Relaxed crystal structures

La3Hf4N3 (R-3m), relaxed in r2SCAN:
{"group": "R-3m", "cell": {"a": 3.328, "c": 62.173}, "sites": [["La", "3a", 0, 0, 0], ["La", "6c", 0, 0, 0.0591], ["Hf", "6c", 0, 0, 0.1471], ["Hf", "6c", 0, 0, 0.2291], ["N", "3b", 0, 0, 0.5], ["N", "6c", 0, 0, 0.4206]]}

La3Hf4N3 (P-3), relaxed in r2SCAN:
{"group": "P-3", "cell": {"a": 6.419, "c": 22.969}, "sites": [["N", "1a", 0, 0, 0], ["N", "3e", 0.5, 0, 0], ["Hf", "2d", "1/3", "2/3", 0.0588], ["Hf", "6g", 0.833, 0.1668, 0.0591], ["N", "2d", "2/3", "1/3", 0.111], ["N", "6g", 0.168, 0.8324, 0.1122], ["Hf", "2c", 0, 0, 0.1671], ["Hf", "6g", 0.5011, 0.0016, 0.1695], ["La", "2c", 0, 0, 0.3023], ["La", "2d", "1/3", "2/3", 0.298], ["La", "2d", "2/3", "1/3", 0.2983], ["La", "6g", 0.3354, 0.0003, 0.4335]]}

La3Hf4N3 (P-3), relaxed in r2SCAN:
{"group": "P-3", "cell": {"a": 6.556, "c": 23.352}, "sites": [["N", "1a", 0, 0, 0], ["N", "3e", 0.5, 0, 0], ["Hf", "2d", "1/3", "2/3", 0.0531], ["Hf", "6g", 0.833, 0.1672, 0.0524], ["Hf", "2d", "2/3", "1/3", 0.1646], ["Hf", "6g", 0.1668, 0.8333, 0.1698], ["N", "2c", 0, 0, 0.2075], ["N", "6g", 0.5015, 0.0025, 0.211], ["La", "2c", 0, 0, 0.3078], ["La", "2d", "1/3", "2/3", 0.2953], ["La", "2d", "2/3", "1/3", 0.2976], ["La", "6g", 0.3422, -0.0016, 0.4342]]}

La3Hf4N3 (R-3m), relaxed in r2SCAN:
{"group": "R-3m", "cell": {"a": 3.261, "c": 62.232}, "sites": [["La", "3a", 0, 0, 0], ["La", "6c", 0, 0, 0.0567], ["Hf", "6c", 0, 0, 0.1451], ["Hf", "6c", 0, 0, 0.4382], ["N", "3b", 0, 0, 0.5], ["N", "6c", 0, 0, 0.2074]]}

La3Hf4N3 (P312), relaxed in r2SCAN:
{"group": "P312", "cell": {"a": 6.387, "c": 23.175}, "sites": [["N", "1a", 0, 0, 0], ["N", "3j", 0.4999, 0.5001, 0], ["Hf", "2h", "1/3", "2/3", 0.0621], ["Hf", "6l", 0.8332, 0.1667, 0.0623], ["N", "2i", "2/3", "1/3", 0.1138], ["N", "6l", 0.1677, 0.8327, 0.115], ["Hf", "2g", 0, 0, 0.1699], ["Hf", "6l", 0.5011, 0.0017, 0.1718], ["La", "2g", 0, 0, 0.3046], ["La", "2h", "1/3", "2/3", 0.2994], ["La", "2i", "2/3", "1/3", 0.3], ["La", "6l", 0.3361, 0.0006, 0.4341]]}

La3Hf4N3 (P3), relaxed in r2SCAN:
{"group": "P3", "cell": {"a": 6.402, "c": 45.724}, "sites": [["Hf", "1a", 0, 0, 0.001], ["Hf", "3d", 0.5014, 0.0033, 0.0001], ["N", "1c", "2/3", "1/3", 0.0298], ["N", "3d", 0.1678, 0.8321, 0.0291], ["Hf", "1b", "1/3", "2/3", 0.0568], ["Hf", "3d", 0.8333, 0.1668, 0.0567], ["N", "1a", 0, 0, 0.085], ["N", "3d", 0.5002, 0.0004, 0.085], ["Hf", "1c", "2/3", "1/3", 0.115], ["Hf", "3d", 0.1667, 0.8332, 0.1152], ["Hf", "1b", "1/3", "2/3", 0.1694], ["Hf", "3d", 0.8333, 0.1668, 0.1694], ["N", "1a", 0, 0, 0.1999], ["N", "3d", 0.5, 0, 0.1998], ["Hf", "1c", "2/3", "1/3", 0.2276], ["Hf", "3d", 0.1667, 0.8333, 0.2276], ["N", "1b", "1/3", "2/3", 0.2549], ["N", "3d", 0.8333, 0.1667, 0.2548], ["Hf", "1a", 0, 0, 0.2853], ["Hf", "3d", 0.4999, -0.0002, 0.2852], ["N", "1b", "1/3", "2/3", 0.3159], ["N", "3d", 0.8336, 0.1665, 0.3159], ["Hf", "1c", "2/3", "1/3", 0.3438], ["Hf", "3d", 0.1666, 0.8334, 0.3441], ["N", "1a", 0, 0, 0.3706], ["N", "3d", 0.5013, 0.0027, 0.3713], ["Hf", "1b", "1/3", "2/3", 0.3998], ["Hf", "3d", 0.8348, 0.1646, 0.4007], ["La", "1a", 0, 0, 0.4651], ["La", "1b", "1/3", "2/3", 0.4675], ["La", "1c", "2/3", "1/3", 0.4649], ["La", "3d", 0.3329, 0.0017, 0.533], ["La", "3d", 0.6666, -0.0003, 0.6], ["La", "3d", 0.3335, -0.0007, 0.6668], ["La", "1a", 0, 0, 0.7332], ["La", "1b", "1/3", "2/3", 0.7332], ["La", "1c", "2/3", "1/3", 0.7332], ["La", "3d", 0.3335, 0.0001, 0.8004], ["La", "3d", 0.6644, 0.0007, 0.8668], ["La", "1a", 0, 0, 0.9332], ["La", "1b", "1/3", "2/3", 0.9357], ["La", "1c", "2/3", "1/3", 0.9356]]}

La3Hf4N4 (P-3m1), relaxed in r2SCAN:
{"group": "P-3m1", "cell": {"a": 3.285, "c": 20.71}, "sites": [["Hf", "2d", "1/3", "2/3", 0.06], ["N", "2c", 0, 0, 0.1249], ["Hf", "2d", "2/3", "1/3", 0.187], ["N", "2d", "1/3", "2/3", 0.2425], ["La", "2c", 0, 0, 0.3275], ["La", "1b", 0, 0, 0.5]]}

La3Hf4N3 (P21/m), relaxed in r2SCAN:
{"group": "P2_1/m", "cell": {"a": 5.597, "b": 3.276, "c": 85.372, "beta": 90.59}, "sites": [["Hf", "2e", 0.5838, 0.25, 0.0146], ["Hf", "2e", 0.0838, 0.75, 0.0146], ["N", "2e", 0.2537, 0.25, 0.0304], ["N", "2e", 0.7537, 0.75, 0.0304], ["Hf", "2e", 0.9224, 0.25, 0.0451], ["Hf", "2e", 0.4224, 0.75, 0.0451], ["N", "2e", 0.5911, 0.25, 0.0599], ["N", "2e", 0.0911, 0.75, 0.0599], ["Hf", "2e", 0.2611, 0.25, 0.0756], ["Hf", "2e", 0.761, 0.75, 0.0756], ["Hf", "2e", 0.9284, 0.25, 0.1049], ["Hf", "2e", 0.4284, 0.75, 0.1049], ["N", "2e", 0.5986, 0.25, 0.1206], ["N", "2e", 0.0986, 0.75, 0.1206], ["Hf", "2e", 0.2673, 0.25, 0.1354], ["Hf", "2e", 0.7673, 0.75, 0.1354], ["N", "2e", 0.9359, 0.25, 0.1501], ["N", "2e", 0.4359, 0.75, 0.1501], ["Hf", "2e", 0.606, 0.25, 0.1659], ["Hf", "2e", 0.106, 0.75, 0.1659], ["Hf", "2e", 0.2736, 0.25, 0.1951], ["Hf", "2e", 0.7739, 0.75, 0.1951], ["N", "2e", 0.9442, 0.25, 0.211], ["N", "2e", 0.4431, 0.75, 0.211], ["Hf", "2e", 0.6134, 0.25, 0.226], ["Hf", "2e", 0.1129, 0.75, 0.2262], ["N", "2e", 0.2804, 0.25, 0.2399], ["N", "2e", 0.7812, 0.75, 0.2394], ["La", "2e", 0.9425, 0.25, 0.2607], ["La", "2e", 0.4577, 0.75, 0.2604], ["La", "2e", 0.2299, 0.25, 0.2973], ["La", "2e", 0.7259, 0.75, 0.3113], ["La", "2e", 0.2246, 0.25, 0.337], ["La", "2e", 0.7278, 0.75, 0.3583], ["La", "2e", 0.2316, 0.25, 0.3797], ["La", "2e", 0.7349, 0.75, 0.4015], ["La", "2e", 0.238, 0.25, 0.4235], ["La", "2e", 0.742, 0.75, 0.4452], ["La", "2e", 0.2452, 0.25, 0.4673], ["La", "2e", 0.7486, 0.75, 0.4893]]}

La3Hf4N3 (P-3), relaxed in r2SCAN:
{"group": "P-3", "cell": {"a": 6.435, "c": 45.596}, "sites": [["Hf", "2d", "1/3", "2/3", 0.0284], ["Hf", "6g", 0.8333, 0.1668, 0.028], ["N", "2c", 0, 0, 0.0571], ["N", "6g", 0.5007, 0.0015, 0.0567], ["Hf", "2d", "2/3", "1/3", 0.0841], ["Hf", "6g", 0.1646, 0.8359, 0.0841], ["N", "6g", 0.833, 0.1673, 0.1134], ["Hf", "2c", 0, 0, 0.1423], ["Hf", "6g", 0.5032, 0.0039, 0.1428], ["N", "2d", "2/3", "1/3", 0.1696], ["N", "6g", 0.1609, 0.8351, 0.1704], ["Hf", "2d", "1/3", "2/3", 0.197], ["Hf", "6g", 0.8461, 0.1719, 0.1988], ["N", "2c", 0, 0, 0.2271], ["La", "6g", 0.311, 0.3391, 0.2633], ["La", "6g", 0.3287, 0.0002, 0.3321], ["La", "2c", 0, 0, 0.3992], ["La", "2d", "1/3", "2/3", 0.3988], ["La", "2d", "2/3", "1/3", 0.399], ["La", "6g", 0.3346, 0.0001, 0.4667]]}

La3Hf4N3 (R3), relaxed in r2SCAN:
{"group": "R3", "cell": {"a": 8.916, "c": 8.541}, "sites": [["Hf", "3a", 0, 0, 0], ["Hf", "9b", 0.4278, 0.1593, 0.0465], ["La", "9b", 0.5536, 0.8557, 0.03], ["N", "9b", 0.5562, 0.8335, 0.5365]]}

La3Hf4N3 (P1), relaxed in r2SCAN:
{"group": "P1", "cell": {"a": 6.401, "b": 6.401, "c": 45.719, "alpha": 90.28, "beta": 90.4, "gamma": 119.97}, "sites": [["La", "1a", 0, 0, 0], ["La", "1a", 0.0003, 0.6802, 0.2011], ["La", "1a", 0.0113, 0.3723, 0.4025], ["La", "1a", 0.0173, 0.0326, 0.2682], ["La", "1a", 0.029, 0.7075, 0.3356], ["La", "1a", 0.2734, 0.3113, 0.9323], ["La", "1a", 0.3086, 0.6579, 0.0028], ["La", "1a", 0.316, 0.3301, 0.0679], ["La", "1a", 0.3257, 0.0021, 0.1341], ["La", "1a", 0.3331, 0.348, 0.2008], ["La", "1a", 0.352, 0.3726, 0.3364], ["La", "1a", 0.3527, 0.6981, 0.2681], ["La", "1a", 0.3673, 0.0496, 0.4027], ["La", "1a", 0.6151, 0.9714, 0.934], ["La", "1a", 0.6506, 0, 0.065], ["La", "1a", 0.6518, 0.3511, 0.0003], ["La", "1a", 0.6544, 0.6733, 0.1339], ["La", "1a", 0.668, 0.014, 0.2011], ["La", "1a", 0.683, 0.3626, 0.269], ["La", "1a", 0.694, 0.0309, 0.3366], ["La", "1a", 0.7, 0.6891, 0.4025], ["La", "1a", 0.9695, 0.6173, 0.9322], ["La", "1a", 0.9829, 0.6657, 0.0681], ["La", "1a", 0.9849, 0.331, 0.134], ["Hf", "1a", 0.0314, 0.5361, 0.5829], ["Hf", "1a", 0.0315, 0.036, 0.583], ["Hf", "1a", 0.0415, 0.0451, 0.6954], ["Hf", "1a", 0.0416, 0.5451, 0.6954], ["Hf", "1a", 0.0516, 0.5541, 0.8119], ["Hf", "1a", 0.0525, 0.055, 0.8119], ["Hf", "1a", 0.1845, 0.8554, 0.4682], ["Hf", "1a", 0.1921, 0.3607, 0.4683], ["Hf", "1a", 0.2133, 0.383, 0.7531], ["Hf", "1a", 0.2134, 0.8831, 0.7531], ["Hf", "1a", 0.36, 0.1976, 0.5245], ["Hf", "1a", 0.3596, 0.698, 0.5246], ["Hf", "1a", 0.3697, 0.2071, 0.6372], ["Hf", "1a", 0.3696, 0.7071, 0.6372], ["Hf", "1a", 0.3878, 0.7206, 0.8687], ["Hf", "1a", 0.3938, 0.2236, 0.8681], ["Hf", "1a", 0.5315, 0.5359, 0.583], ["Hf", "1a", 0.5317, 0.0361, 0.583], ["Hf", "1a", 0.5415, 0.0451, 0.6954], ["Hf", "1a", 0.5415, 0.5451, 0.6954], ["Hf", "1a", 0.5525, 0.0536, 0.8119], ["Hf", "1a", 0.5516, 0.554, 0.8118], ["Hf", "1a", 0.6863, 0.864, 0.4683], ["Hf", "1a", 0.6881, 0.3602, 0.4673], ["Hf", "1a", 0.7133, 0.3829, 0.753], ["Hf", "1a", 0.7135, 0.883, 0.7531], ["Hf", "1a", 0.8588, 0.6977, 0.5245], ["Hf", "1a", 0.8601, 0.1987, 0.5245], ["Hf", "1a", 0.8696, 0.2071, 0.6372], ["Hf", "1a", 0.8696, 0.707, 0.6372], ["Hf", "1a", 0.8874, 0.7298, 0.8678], ["Hf", "1a", 0.8934, 0.227, 0.8691], ["N", "1a", 0.0233, 0.5287, 0.4971], ["N", "1a", 0.0238, 0.0289, 0.4969], ["N", "1a", 0.1954, 0.367, 0.5528], ["N", "1a", 0.1956, 0.867, 0.5528], ["N", "1a", 0.2057, 0.3761, 0.6677], ["N", "1a", 0.2057, 0.8762, 0.6677], ["N", "1a", 0.2208, 0.3898, 0.8388], ["N", "1a", 0.2211, 0.889, 0.8391], ["N", "1a", 0.3773, 0.214, 0.7227], ["N", "1a", 0.3774, 0.7139, 0.7227], ["N", "1a", 0.3828, 0.2187, 0.7838], ["N", "1a", 0.3828, 0.7188, 0.7837], ["N", "1a", 0.5238, 0.03, 0.4971], ["N", "1a", 0.5244, 0.5289, 0.497], ["N", "1a", 0.6955, 0.3669, 0.5528], ["N", "1a", 0.6954, 0.8668, 0.5528], ["N", "1a", 0.7057, 0.3762, 0.6676], ["N", "1a", 0.7058, 0.8762, 0.6677], ["N", "1a", 0.7207, 0.8905, 0.839], ["N", "1a", 0.7218, 0.3896, 0.8391], ["N", "1a", 0.8773, 0.2139, 0.7227], ["N", "1a", 0.8773, 0.7139, 0.7227], ["N", "1a", 0.8828, 0.2186, 0.7837], ["N", "1a", 0.8829, 0.7187, 0.7838]]}

La3Hf4N3 (P21/c), relaxed in r2SCAN:
{"group": "P2_1/c", "cell": {"a": 74.417, "b": 3.249, "c": 6.414, "beta": 90.15}, "sites": [["La", "4e", 0.0209, -0.0153, 0.3464], ["La", "4e", 0.0636, 0.4737, 0.6001], ["La", "4e", 0.1065, -0.0303, 0.327], ["La", "4e", 0.1493, 0.0376, 0.1039], ["La", "4e", 0.1919, 0.5598, 0.8443], ["La", "4e", 0.2372, 0.2504, 0.1154], ["Hf", "4e", 0.2743, 0.7478, 0.8678], ["Hf", "4e", 0.3048, 0.25, 0.1188], ["Hf", "4e", 0.3343, 0.7504, 0.3698], ["Hf", "4e", 0.3649, 0.25, 0.1208], ["Hf", "4e", 0.3942, 0.7501, 0.3717], ["Hf", "4e", 0.4248, 0.25, 0.1226], ["Hf", "4e", 0.454, 0.75, 0.3736], ["Hf", "4e", 0.4841, 0.25, 0.1245], ["N", "4e", 0.2749, 0.25, 0.1178], ["N", "4e", 0.3031, 0.7498, 0.8687], ["N", "4e", 0.3648, 0.7501, 0.3708], ["N", "4e", 0.3942, 0.25, 0.1217], ["N", "4e", 0.4554, 0.25, 0.1236], ["N", "4e", 0.4849, 0.75, 0.3745]]}
